Relaxed surfaces of K2ReF8 (Pnma)

Miller indices refer to the conventional cell with roughly a = 8.7 Å, b = 6.0 Å, c = 12.6 Å. A slab's termination, or an adsorbate's site, needn't be the most stable one. Unless it was free, the lattice is the bulk crystal's, which may come from another functional.

A (101) slab (64 F, 16 K and 8 Re atoms, net moment 8 μB), relaxed in r2SCAN:
88
Lattice="5.8456 0 0 0 15.1358 0 0 0 33.4477" pbc="T T F"
K 4.384 2.008 8.049
F 1.461 1.665 8.42
F 0.271 3.533 9.296
F 2.652 3.533 9.296
F 3.05 1.245 10.066
F 5.718 1.245 10.066
Re 1.461 2.328 10.265
F 1.461 5.92 10.796
K 4.384 5.178 10.906
F 3.068 7.569 11.002
F 5.7 7.569 11.002
F 1.461 9.191 11.411
F 0.272 3.138 11.572
F 2.65 3.138 11.572
F 1.461 1.106 11.738
K 4.384 9.769 11.799
Re 1.461 7.373 12.051
K 4.384 0.933 12.443
F 0.273 6.042 12.857
F 2.649 6.042 12.857
F 3.215 11.659 13.149
F 5.553 11.659 13.149
F 0.278 8.315 13.285
F 2.645 8.315 13.285
F 3.215 13.962 13.507
F 5.553 13.962 13.507
K 1.461 3.886 13.95
Re 4.384 12.659 14.343
F 4.384 3.929 14.574
F 3.208 1.829 14.689
F 5.56 1.829 14.689
K 4.384 6.784 14.938
K 1.461 10.287 14.853
F 4.384 10.832 15.088
F 0.145 12.493 15.364
F 2.778 12.493 15.364
K 1.461 14.819 15.546
F 1.461 6.526 15.601
F 4.384 14.145 15.601
Re 4.384 2.618 16.035
F 0.149 3.633 16.22
F 2.774 3.633 16.22
F 0.283 8.432 16.466
F 2.639 8.432 16.466
F 3.206 1.391 16.982
F 5.562 1.391 16.982
F 3.072 6.19 17.227
F 5.696 6.19 17.227
Re 1.461 7.206 17.413
F 4.384 3.297 17.847
F 1.461 10.814 17.847
K 4.384 10.14 17.901
F 3.068 12.466 18.083
F 5.7 12.466 18.083
F 1.461 14.127 18.36
K 1.461 3.039 18.51
K 4.384 14.672 18.594
F 0.285 7.994 18.758
F 2.638 7.994 18.758
F 1.461 5.894 18.874
Re 1.461 12.3 19.105
K 4.384 5.937 19.498
F 0.292 10.997 19.941
F 2.63 10.997 19.941
F 3.201 1.508 20.163
F 5.568 1.508 20.163
F 0.292 13.3 20.299
F 2.631 13.3 20.299
F 3.196 3.782 20.591
F 5.572 3.782 20.591
K 1.461 8.89 21.005
Re 4.384 2.45 21.396
K 1.461 0.054 21.649
F 4.384 8.717 21.71
F 3.195 6.685 21.876
F 5.573 6.685 21.876
F 4.384 0.632 22.037
F 0.145 2.254 22.445
F 2.777 2.254 22.445
K 1.461 4.645 22.542
F 4.384 3.903 22.651
Re 4.384 7.495 23.183
F 0.127 8.578 23.381
F 2.795 8.578 23.381
F 3.193 6.291 24.152
F 5.575 6.291 24.152
F 4.384 8.158 25.028
K 1.461 7.815 25.399

A (101) slab with H added as an adsorbate (64 F, 1 H, 16 K and 8 Re atoms, net moment 9 μB), relaxed in r2SCAN with the first 77 atoms held:
89
Lattice="5.8456 0 0 0 15.1358 0 0 0 33.4477" pbc="T T F"
K 4.384 2.008 6.799
F 1.461 1.665 7.17
F 0.271 3.533 8.046
F 2.652 3.533 8.046
F 3.05 1.245 8.816
F 5.718 1.245 8.816
Re 1.461 2.328 9.015
F 1.461 5.92 9.546
K 4.384 5.178 9.656
F 3.068 7.569 9.752
F 5.7 7.569 9.752
F 1.461 9.191 10.161
F 0.272 3.138 10.322
F 2.65 3.138 10.322
F 1.461 1.106 10.488
K 4.384 9.769 10.549
Re 1.461 7.373 10.801
K 4.384 0.933 11.193
F 0.273 6.042 11.607
F 2.649 6.042 11.607
F 3.215 11.659 11.899
F 5.553 11.659 11.899
F 0.278 8.315 12.035
F 2.645 8.315 12.035
F 3.215 13.962 12.257
F 5.553 13.962 12.257
K 1.461 3.886 12.7
Re 4.384 12.659 13.093
F 4.384 3.929 13.324
F 3.208 1.829 13.439
F 5.56 1.829 13.439
K 1.461 10.287 13.603
K 4.384 6.784 13.688
F 4.384 10.832 13.838
F 0.145 12.493 14.114
F 2.778 12.493 14.114
K 1.461 14.819 14.296
F 1.461 6.526 14.351
F 4.384 14.145 14.351
Re 4.384 2.618 14.785
F 0.149 3.633 14.97
F 2.774 3.633 14.97
F 0.283 8.432 15.216
F 2.639 8.432 15.216
F 3.206 1.391 15.732
F 5.562 1.391 15.732
F 3.072 6.19 15.977
F 5.696 6.19 15.977
Re 1.461 7.206 16.163
F 4.384 3.297 16.597
F 1.461 10.814 16.597
K 4.384 10.14 16.651
F 3.068 12.466 16.833
F 5.7 12.466 16.833
F 1.461 14.127 17.11
K 1.461 3.039 17.26
K 4.384 14.672 17.344
F 0.285 7.994 17.508
F 2.638 7.994 17.508
F 1.461 5.894 17.624
Re 1.461 12.3 17.855
K 4.384 5.937 18.248
F 0.292 10.997 18.691
F 2.63 10.997 18.691
F 3.201 1.508 18.913
F 5.568 1.508 18.913
F 0.292 13.3 19.049
F 2.631 13.3 19.049
F 3.196 3.782 19.341
F 5.572 3.782 19.341
K 1.461 8.89 19.755
Re 4.384 2.45 20.146
K 1.461 0.054 20.399
F 4.384 8.717 20.46
F 3.195 6.685 20.626
F 5.573 6.685 20.626
F 4.384 0.632 20.787
F 0.15 2.248 21.189
F 2.779 2.253 21.197
K 1.501 4.608 21.218
F 4.395 3.891 21.397
Re 4.372 7.532 21.89
F 0.166 8.532 22.17
F 2.772 8.461 22.448
F 3.738 5.858 22.834
H 5.028 5.279 23.32
F 0.106 5.135 23.581
F 4.624 7.761 23.836
K 1.388 7.391 24.193

A (101) slab with H added as an adsorbate (64 F, 1 H, 16 K and 8 Re atoms, net moment 7 μB), relaxed in r2SCAN with the first 77 atoms held:
89
Lattice="5.8456 0 0 0 15.1358 0 0 0 33.4477" pbc="T T F"
K 4.384 2.008 6.799
F 1.461 1.665 7.17
F 0.271 3.533 8.046
F 2.652 3.533 8.046
F 3.05 1.245 8.816
F 5.718 1.245 8.816
Re 1.461 2.328 9.015
F 1.461 5.92 9.546
K 4.384 5.178 9.656
F 3.068 7.569 9.752
F 5.7 7.569 9.752
F 1.461 9.191 10.161
F 0.272 3.138 10.322
F 2.65 3.138 10.322
F 1.461 1.106 10.488
K 4.384 9.769 10.549
Re 1.461 7.373 10.801
K 4.384 0.933 11.193
F 0.273 6.042 11.607
F 2.649 6.042 11.607
F 3.215 11.659 11.899
F 5.553 11.659 11.899
F 0.278 8.315 12.035
F 2.645 8.315 12.035
F 3.215 13.962 12.257
F 5.553 13.962 12.257
K 1.461 3.886 12.7
Re 4.384 12.659 13.093
F 4.384 3.929 13.324
F 3.208 1.829 13.439
F 5.56 1.829 13.439
K 1.461 10.287 13.603
K 4.384 6.784 13.688
F 4.384 10.832 13.838
F 0.145 12.493 14.114
F 2.778 12.493 14.114
K 1.461 14.819 14.296
F 1.461 6.526 14.351
F 4.384 14.145 14.351
Re 4.384 2.618 14.785
F 0.149 3.633 14.97
F 2.774 3.633 14.97
F 0.283 8.432 15.216
F 2.639 8.432 15.216
F 3.206 1.391 15.732
F 5.562 1.391 15.732
F 3.072 6.19 15.977
F 5.696 6.19 15.977
Re 1.461 7.206 16.163
F 4.384 3.297 16.597
F 1.461 10.814 16.597
K 4.384 10.14 16.651
F 3.068 12.466 16.833
F 5.7 12.466 16.833
F 1.461 14.127 17.11
K 1.461 3.039 17.26
K 4.384 14.672 17.344
F 0.285 7.994 17.508
F 2.638 7.994 17.508
F 1.461 5.894 17.624
Re 1.461 12.3 17.855
K 4.384 5.937 18.248
F 0.292 10.997 18.691
F 2.63 10.997 18.691
F 3.201 1.508 18.913
F 5.568 1.508 18.913
F 0.292 13.3 19.049
F 2.631 13.3 19.049
F 3.196 3.782 19.341
F 5.572 3.782 19.341
K 1.461 8.89 19.755
Re 4.384 2.45 20.146
K 1.461 0.054 20.399
F 4.384 8.717 20.46
F 3.195 6.685 20.626
F 5.573 6.685 20.626
F 4.384 0.632 20.787
F 0.145 2.253 21.196
F 2.774 2.25 21.19
K 1.427 4.609 21.224
F 4.377 3.894 21.397
Re 4.401 7.529 21.894
F 2.762 8.518 22.174
F 0.169 8.43 22.459
F 5.091 5.871 22.85
H 3.798 5.263 23.325
F 2.879 5.105 23.593
F 4.139 7.753 23.833
K 1.542 7.329 24.19

A (101) slab with H added as an adsorbate (64 F, 1 H, 16 K and 8 Re atoms, net moment 7 μB), relaxed in r2SCAN with the first 77 atoms held:
89
Lattice="5.8456 0 0 0 15.1358 0 0 0 33.4477" pbc="T T F"
K 4.384 2.008 6.799
F 1.461 1.665 7.17
F 0.271 3.533 8.046
F 2.652 3.533 8.046
F 3.05 1.245 8.816
F 5.718 1.245 8.816
Re 1.461 2.328 9.015
F 1.461 5.92 9.546
K 4.384 5.178 9.656
F 3.068 7.569 9.752
F 5.7 7.569 9.752
F 1.461 9.191 10.161
F 0.272 3.138 10.322
F 2.65 3.138 10.322
F 1.461 1.106 10.488
K 4.384 9.769 10.549
Re 1.461 7.373 10.801
K 4.384 0.933 11.193
F 0.273 6.042 11.607
F 2.649 6.042 11.607
F 3.215 11.659 11.899
F 5.553 11.659 11.899
F 0.278 8.315 12.035
F 2.645 8.315 12.035
F 3.215 13.962 12.257
F 5.553 13.962 12.257
K 1.461 3.886 12.7
Re 4.384 12.659 13.093
F 4.384 3.929 13.324
F 3.208 1.829 13.439
F 5.56 1.829 13.439
K 1.461 10.287 13.603
K 4.384 6.784 13.688
F 4.384 10.832 13.838
F 0.145 12.493 14.114
F 2.778 12.493 14.114
K 1.461 14.819 14.296
F 1.461 6.526 14.351
F 4.384 14.145 14.351
Re 4.384 2.618 14.785
F 0.149 3.633 14.97
F 2.774 3.633 14.97
F 0.283 8.432 15.216
F 2.639 8.432 15.216
F 3.206 1.391 15.732
F 5.562 1.391 15.732
F 3.072 6.19 15.977
F 5.696 6.19 15.977
Re 1.461 7.206 16.163
F 4.384 3.297 16.597
F 1.461 10.814 16.597
K 4.384 10.14 16.651
F 3.068 12.466 16.833
F 5.7 12.466 16.833
F 1.461 14.127 17.11
K 1.461 3.039 17.26
K 4.384 14.672 17.344
F 0.285 7.994 17.508
F 2.638 7.994 17.508
F 1.461 5.894 17.624
Re 1.461 12.3 17.855
K 4.384 5.937 18.248
F 0.292 10.997 18.691
F 2.63 10.997 18.691
F 3.201 1.508 18.913
F 5.568 1.508 18.913
F 0.292 13.3 19.049
F 2.631 13.3 19.049
F 3.196 3.782 19.341
F 5.572 3.782 19.341
K 1.461 8.89 19.755
Re 4.384 2.45 20.146
K 1.461 0.054 20.399
F 4.384 8.717 20.46
F 3.195 6.685 20.626
F 5.573 6.685 20.626
F 4.384 0.632 20.787
K 1.482 4.761 21.224
F 3.052 2.658 21.516
F 5.704 2.704 21.585
Re 4.385 7.505 21.936
F 0.13 8.575 22.135
F 2.793 8.574 22.135
H 0.289 1.493 22.556
F 0.726 0.752 22.945
F 3.197 6.284 22.894
F 5.574 6.285 22.895
F 4.384 8.153 23.777
K 1.462 7.824 24.176

A (101) slab with H added as an adsorbate (64 F, 1 H, 16 K and 8 Re atoms, net moment 9 μB), relaxed in r2SCAN with the first 77 atoms held:
89
Lattice="5.8456 0 0 0 15.1358 0 0 0 33.4477" pbc="T T F"
K 4.384 2.008 6.799
F 1.461 1.665 7.17
F 0.271 3.533 8.046
F 2.652 3.533 8.046
F 3.05 1.245 8.816
F 5.718 1.245 8.816
Re 1.461 2.328 9.015
F 1.461 5.92 9.546
K 4.384 5.178 9.656
F 3.068 7.569 9.752
F 5.7 7.569 9.752
F 1.461 9.191 10.161
F 0.272 3.138 10.322
F 2.65 3.138 10.322
F 1.461 1.106 10.488
K 4.384 9.769 10.549
Re 1.461 7.373 10.801
K 4.384 0.933 11.193
F 0.273 6.042 11.607
F 2.649 6.042 11.607
F 3.215 11.659 11.899
F 5.553 11.659 11.899
F 0.278 8.315 12.035
F 2.645 8.315 12.035
F 3.215 13.962 12.257
F 5.553 13.962 12.257
K 1.461 3.886 12.7
Re 4.384 12.659 13.093
F 4.384 3.929 13.324
F 3.208 1.829 13.439
F 5.56 1.829 13.439
K 1.461 10.287 13.603
K 4.384 6.784 13.688
F 4.384 10.832 13.838
F 0.145 12.493 14.114
F 2.778 12.493 14.114
K 1.461 14.819 14.296
F 1.461 6.526 14.351
F 4.384 14.145 14.351
Re 4.384 2.618 14.785
F 0.149 3.633 14.97
F 2.774 3.633 14.97
F 0.283 8.432 15.216
F 2.639 8.432 15.216
F 3.206 1.391 15.732
F 5.562 1.391 15.732
F 3.072 6.19 15.977
F 5.696 6.19 15.977
Re 1.461 7.206 16.163
F 4.384 3.297 16.597
F 1.461 10.814 16.597
K 4.384 10.14 16.651
F 3.068 12.466 16.833
F 5.7 12.466 16.833
F 1.461 14.127 17.11
K 1.461 3.039 17.26
K 4.384 14.672 17.344
F 0.285 7.994 17.508
F 2.638 7.994 17.508
F 1.461 5.894 17.624
Re 1.461 12.3 17.855
K 4.384 5.937 18.248
F 0.292 10.997 18.691
F 2.63 10.997 18.691
F 3.201 1.508 18.913
F 5.568 1.508 18.913
F 0.292 13.3 19.049
F 2.631 13.3 19.049
F 3.196 3.782 19.341
F 5.572 3.782 19.341
K 1.461 8.89 19.755
Re 4.384 2.45 20.146
K 1.461 0.054 20.399
F 4.384 8.717 20.46
F 3.195 6.685 20.626
F 5.573 6.685 20.626
F 4.384 0.632 20.787
F 0.144 2.257 21.195
F 2.778 2.257 21.195
K 1.475 4.658 21.317
F 4.384 3.909 21.403
Re 4.402 7.496 21.887
F 5.826 8.658 22.506
F 3.242 8.837 22.695
F 3.181 6.457 23.01
F 5.532 6.32 23.091
K 1.57 7.93 24.387
H 5.049 6.559 24.509
F 4.977 6.962 25.38

A (211) slab (128 F, 32 K and 16 Re atoms, net moment 16 μB), relaxed in r2SCAN:
176
Lattice="13.745 0 0 -4.9722 13.6492 0 0 0 30.2718" pbc="T T F"
F 2.473 1.206 7.788
F 9.093 0.058 7.881
F 9.455 2.322 8.195
F 8.723 10.047 8.773
F 10.533 8.586 8.934
F 3.023 8.769 8.95
K 5.667 8.126 9.128
F 11.382 4.969 9.164
F 8.252 7.737 9.213
F 10.94 0.803 9.258
F 7.349 0.07 9.406
F 0.356 0.579 9.419
F -2.932 12.735 9.358
Re 9.017 1.004 9.493
K 8.985 4.861 9.528
Re 2.235 0.932 9.606
F 7.642 2.358 9.582
F 4.005 0.128 9.731
F 1.308 2.625 9.671
F 1.458 7.187 9.692
K 12.39 2.901 9.94
F 3.499 2.316 10.009
K -1.281 6.945 9.998
K 7.248 12.293 10.006
F 4.524 12.877 10.114
Re 9.258 9.006 10.281
F 2.005 10.358 10.308
K -0.658 11.167 10.325
F 9.859 2.435 10.546
F 3.729 7.108 10.49
F 7.348 9.439 10.598
K 2.577 4.793 10.735
Re 2.394 8.514 10.741
F 9.857 7.23 10.815
F 9.313 10.841 10.867
F 6.274 4.284 10.961
F 4.15 9.36 10.996
F 0.475 8.784 11.079
F -2.72 9.309 11.089
K 5.776 1.601 11.215
F 8.384 0.872 11.371
F -0.007 4.916 11.39
F 6.703 6.522 11.351
F 2.039 0.712 11.48
F 1.987 7.137 12.046
F 11.388 0.462 12.17
F 8.92 8.86 12.209
K 3.248 11.931 12.221
F 0.511 12.801 12.229
F 8.219 4.894 12.286
F 11.598 4.347 12.399
F 2.354 9.383 12.457
F 5.996 11.786 12.518
F 8.246 12.739 12.479
F -0.345 2.892 12.613
F 4.599 4.249 12.572
Re 6.326 5.159 12.664
F -1.063 6.482 12.749
F 4.997 6.511 12.913
K 6.155 9.051 13.022
F -1.036 11.25 13.016
F 6.742 3.312 13.142
F 1.481 4.351 13.121
K 9.564 2.531 13.215
Re -0.448 4.699 13.267
K 9.99 6.639 13.44
K -3.696 11.008 13.398
F 4.457 0.816 13.532
F 7.28 6.535 13.679
Re 6.82 13.073 13.729
K 1.653 1.638 13.919
K 0.175 8.716 13.928
F 1.205 11.265 13.931
F 4.898 13.38 13.871
Re -0.125 12.627 14.07
F 11.716 1.242 14.317
F 7.44 11.294 14.259
F -2.046 12.903 14.348
F 1.59 13.533 14.261
F 5.8 4.942 14.541
F 0.44 5.963 14.468
F 3.999 8.299 14.532
F -1.796 5.107 14.554
K 3.109 5.793 14.719
F -2.551 8.953 14.655
F 8.498 13.41 14.683
F -0.055 3.611 14.821
F 4.394 10.555 14.885
F -0.593 11.297 15.387
F 8.828 4.592 15.45
K 5.664 2.41 15.553
F 9.048 8.442 15.588
F 6.352 12.899 15.617
F 10.569 3.096 15.718
F 2.972 3.26 15.73
F -0.198 13.553 15.739
F 8.333 2.239 15.804
F 5.846 8.949 15.924
F 10.802 6.961 15.955
F 2.211 8.319 16.011
F -3.64 10.558 16.013
Re 3.926 9.225 16.201
F 2.596 10.587 16.341
K 3.625 13.136 16.343
K 7.12 6.564 16.353
F -1.097 8.472 16.401
Re -3.02 8.779 16.542
F 1.493 1.667 16.593
F 4.316 7.386 16.74
K 12.528 1.564 16.831
K 7.497 10.844 16.874
Re 9.221 3.504 17.005
F 2.03 4.89 17.13
K -0.791 5.672 17.057
F 7.292 3.852 17.151
F 4.837 10.602 17.256
K -2.354 12.801 17.25
F 3.776 1.691 17.359
F 9.836 1.721 17.523
Re 2.447 3.044 17.608
F 4.174 3.954 17.7
F 9.118 5.31 17.659
F 9.3 9.114 17.792
F -2.195 10.066 17.754
F 1.447 12.469 17.815
F 10.92 3.855 17.873
F 0.554 3.309 17.986
F 3.29 9.051 18.042
F -2.615 7.741 18.101
K 0.552 9.921 18.051
F 8.626 12.992 18.063
F 6.786 1.066 18.226
F 6.734 7.49 18.791
F 2.069 1.68 18.921
F 8.78 3.287 18.882
F 0.389 7.331 18.901
K 2.997 6.601 19.057
F 6.521 12.543 19.182
F 3.325 13.068 19.193
F 2.499 3.919 19.31
F -0.35 12.492 19.276
F 8.233 11.011 19.405
F 12.66 0.972 19.457
K 6.196 3.41 19.537
Re 1.406 13.338 19.531
F -1.086 5.767 19.726
F -3.547 12.413 19.673
F 5.044 1.094 19.781
K 4.458 10.685 19.947
F 1.795 11.494 19.964
Re 8.288 12.846 19.99
F -0.723 8.975 20.158
K 10.054 1.258 20.274
K 10.128 5.302 20.332
F 5.274 5.887 20.263
K -3.447 9.559 20.266
F 4.768 8.075 20.54
F 7.315 1.015 20.579
F 7.465 5.578 20.6
K -0.212 3.341 20.744
F 1.131 5.845 20.69
Re 6.538 7.271 20.666
Re -0.245 7.199 20.779
F 8.417 7.624 20.853
F 1.424 8.133 20.866
F 6.733 9.118 20.914
F -2.167 7.4 21.014
K 3.106 0.077 21.143
F 0.52 0.466 21.059
F 11.136 3.234 21.108
F 0.778 13.083 21.322
F 7.012 13.266 21.338
F 8.823 11.805 21.499
F -0.682 5.881 22.077
F -0.32 8.145 22.391
F 6.3 6.997 22.484

A (013) slab (128 F, 32 K and 16 Re atoms, net moment 16 μB), relaxed in r2SCAN:
176
Lattice="8.6221 0 0 0 21.501 0 0 0 30.3993" pbc="T T F"
F 1.885 2.459 7.863
F 2.426 13.21 7.863
F 6.209 5.92 9.002
F 7.301 7.991 8.972
F 6.724 16.67 9.002
F 5.632 18.741 8.972
F 3.465 3.626 9.142
F 0.846 14.377 9.142
F 1.86 0.662 9.338
F 1.158 4.281 9.261
F 2.451 11.413 9.338
F 3.153 15.032 9.261
F 0.02 2.24 9.409
F 4.291 12.991 9.409
Re 1.908 2.593 9.731
Re 2.403 13.344 9.731
K 2.895 6.183 9.933
F 5.076 7.831 9.923
K 1.416 16.934 9.933
F 7.857 18.582 9.923
K 0.412 9.88 10.001
K 3.899 20.631 10.001
K 5.927 3.334 10.174
K 7.007 14.084 10.174
Re 6.724 6.985 10.495
Re 6.209 17.735 10.495
F 3.517 1.781 10.559
F 0.795 12.531 10.559
K 4.629 10.444 10.69
K 8.304 21.195 10.69
F 7.564 5.281 10.773
F -0.001 7.324 10.762
F 5.369 16.031 10.773
F 4.312 18.075 10.762
F 6.791 8.856 11.143
F 6.142 19.606 11.143
F 2.313 3.814 11.245
F 5.256 5.852 11.183
F 2.508 8.715 11.213
F 1.998 14.565 11.245
F 7.677 16.602 11.183
F 1.803 19.466 11.213
F 1.207 1.783 11.339
F 3.104 12.534 11.339
F 6.339 1.035 12.254
F 7.481 3.055 12.316
F 6.594 11.786 12.254
F 5.452 13.806 12.316
F 6.927 6.883 12.437
F 6.006 17.634 12.437
F 2.542 6.777 12.532
F 1.769 17.528 12.532
F 0.88 9.661 12.611
F 3.431 20.412 12.611
F 4.315 8.391 12.776
F 8.618 19.142 12.776
F 3.133 10.377 12.858
F 1.178 21.127 12.858
K 0.476 5.055 13.049
K 3.835 15.805 13.049
F 5.221 3.004 13.093
F 7.712 13.755 13.093
Re 2.443 8.624 13.168
Re 1.868 19.375 13.168
K 2.883 1.662 13.29
K 1.428 12.413 13.29
Re 6.785 2.111 13.831
K 7.157 9.156 13.761
Re 6.148 12.862 13.831
K 5.776 19.906 13.761
K 4.794 5.66 13.914
F 0.893 7.704 13.904
K 8.139 16.411 13.914
F 3.418 18.454 13.904
F 7.533 0.381 14.135
F 5.4 11.131 14.135
F 0.037 2.402 14.204
F 4.274 13.152 14.204
F 5.246 1.064 14.417
F 7.687 11.814 14.417
F 6.854 3.962 14.462
F 6.079 14.713 14.462
F 2.573 3.973 14.62
F 1.738 14.724 14.62
F 3.181 7.682 14.659
F 1.997 9.676 14.75
F 1.13 18.432 14.659
F 2.314 20.426 14.75
F 6.625 7.058 15.65
F 6.308 17.808 15.65
F 5.441 9.052 15.741
F 7.492 19.802 15.741
F 6.884 2.009 15.78
F 6.05 12.76 15.78
F 2.543 2.02 15.937
F 1.768 12.771 15.937
F 0.935 4.919 15.982
F 3.376 15.669 15.982
F 4.348 3.581 16.195
F 8.585 14.331 16.195
F 3.222 5.602 16.265
F 1.089 16.352 16.265
K 0.483 0.323 16.485
F 7.729 9.029 16.495
K 3.828 11.073 16.485
F 5.204 19.78 16.495
Re 2.474 3.871 16.568
K 1.465 7.577 16.638
Re 1.837 14.622 16.568
K 2.846 18.328 16.638
K 7.194 4.32 17.11
K 5.739 15.071 17.11
Re 6.179 8.109 17.231
Re 6.754 18.859 17.231
F 0.91 2.979 17.306
F 3.401 13.729 17.306
K 4.787 0.928 17.351
K 8.147 11.678 17.351
F 5.489 6.356 17.542
F 7.444 17.107 17.542
F 4.307 8.342 17.623
F 0.004 19.092 17.623
F 7.742 7.072 17.789
F 5.191 17.823 17.789
F 6.08 9.956 17.868
F 6.853 20.706 17.868
F 1.695 9.85 17.962
F 2.616 20.6 17.962
F 3.17 2.927 18.083
F 2.028 4.947 18.145
F 1.141 13.678 18.083
F 2.283 15.698 18.145
F 5.518 4.199 19.061
F 7.415 14.95 19.061
F 0.945 0.131 19.217
F 6.624 2.168 19.155
F 6.114 8.018 19.186
F 3.366 10.881 19.217
F 6.309 12.919 19.155
F 6.819 18.768 19.186
F 1.831 7.877 19.256
F 2.48 18.628 19.256
F 3.253 0.702 19.627
F 0.001 9.409 19.638
F 1.058 11.452 19.627
F 4.31 20.159 19.638
K 3.993 6.289 19.71
K 0.318 17.039 19.71
F 7.828 4.202 19.841
F 5.106 14.952 19.841
Re 1.898 9.748 19.905
Re 2.413 20.499 19.905
K 1.616 2.649 20.225
K 2.696 13.399 20.225
K 8.21 6.853 20.398
K 4.723 17.603 20.398
F 3.546 8.902 20.477
K 5.727 10.55 20.466
F 0.765 19.652 20.477
K 7.206 21.3 20.466
Re 6.219 3.389 20.668
Re 6.714 14.14 20.668
F 4.331 3.742 20.991
F 8.602 14.493 20.991
F 5.47 1.701 21.139
F 6.171 5.32 21.061
F 7.464 12.452 21.139
F 6.762 16.071 21.061
F 7.776 2.357 21.257
F 5.157 13.107 21.257
F 1.898 0.063 21.398
F 1.321 8.742 21.428
F 2.413 10.814 21.398
F 2.99 19.493 21.428
F 6.196 3.523 22.536
F 6.737 14.274 22.536

A (011) slab (64 F, 16 K and 8 Re atoms, net moment 8 μB), relaxed in r2SCAN:
88
Lattice="8.6221 0 0 0 13.745 0 0 0 25.735" pbc="T T F"
F 7.556 1.816 7.826
F 5.378 8.689 7.826
K 5.013 5.037 8.151
K 7.92 11.909 8.151
F 5.282 2.34 8.488
F 7.651 9.212 8.488
F 6.289 0.154 8.846
F 6.644 7.027 8.846
F 7.002 3.769 9.163
F 2.602 3.947 9.158
F 5.931 10.642 9.163
F 1.709 10.819 9.158
K 2.905 1.31 9.34
K 1.406 8.182 9.34
Re 6.841 1.881 9.581
F 3.168 6.227 9.575
Re 6.092 8.754 9.581
F 1.143 13.099 9.575
F 0.101 2.222 9.803
F 0.924 5.454 9.833
F 4.21 9.095 9.803
F 3.387 12.326 9.833
F 5.251 1.374 10.627
F 7.682 8.247 10.627
F 4.379 4.541 10.661
F 8.554 11.413 10.661
F 7.501 0.538 10.782
Re 2.475 4.916 10.833
F 5.432 7.41 10.782
Re 1.836 11.789 10.833
F 6.94 2.828 11.308
F 2.598 3.027 11.316
K 7.204 5.516 11.25
F 5.993 9.7 11.308
F 1.713 9.899 11.316
K 5.729 12.388 11.25
F 2.034 6.677 11.575
F 2.277 13.55 11.575
F 0.941 4.531 11.977
F 3.37 11.403 11.977
F 3.194 4.955 12.598
F 1.117 11.828 12.598
K 0.485 1.7 12.658
K 3.826 8.572 12.658
K 4.796 2.686 13.077
F 5.428 6.304 13.137
K 8.137 9.559 13.077
F 7.506 13.176 13.137
F 7.681 6.728 13.758
F 5.252 13.6 13.758
F 6.588 4.582 14.16
F 6.345 11.454 14.16
F 6.909 1.36 14.419
F 2.629 1.559 14.427
F 6.024 8.232 14.419
F 1.682 8.431 14.427
K 1.418 5.743 14.485
K 2.893 12.616 14.485
Re 6.147 6.342 14.902
Re 6.786 13.215 14.902
F 3.19 3.849 14.953
F 1.121 10.721 14.953
F 0.94 3.012 15.108
F 4.243 6.718 15.074
F 3.371 9.884 15.108
F 0.068 13.591 15.074
F 4.412 2.164 15.932
F 7.698 5.805 15.902
F 8.521 9.037 15.932
F 5.235 12.677 15.902
Re 2.53 2.505 16.154
F 5.454 5.032 16.16
Re 1.781 9.377 16.154
F 7.479 11.905 16.16
K 7.216 3.076 16.395
K 5.717 9.949 16.395
F 6.913 0.44 16.577
F 2.691 0.617 16.572
F 6.02 7.312 16.577
F 1.62 7.49 16.572
F 1.978 4.232 16.889
F 2.333 11.105 16.889
F 0.971 2.047 17.247
F 3.34 8.919 17.247
K 3.609 6.222 17.584
K 0.702 13.095 17.584
F 3.244 2.57 17.909
F 1.067 9.443 17.909
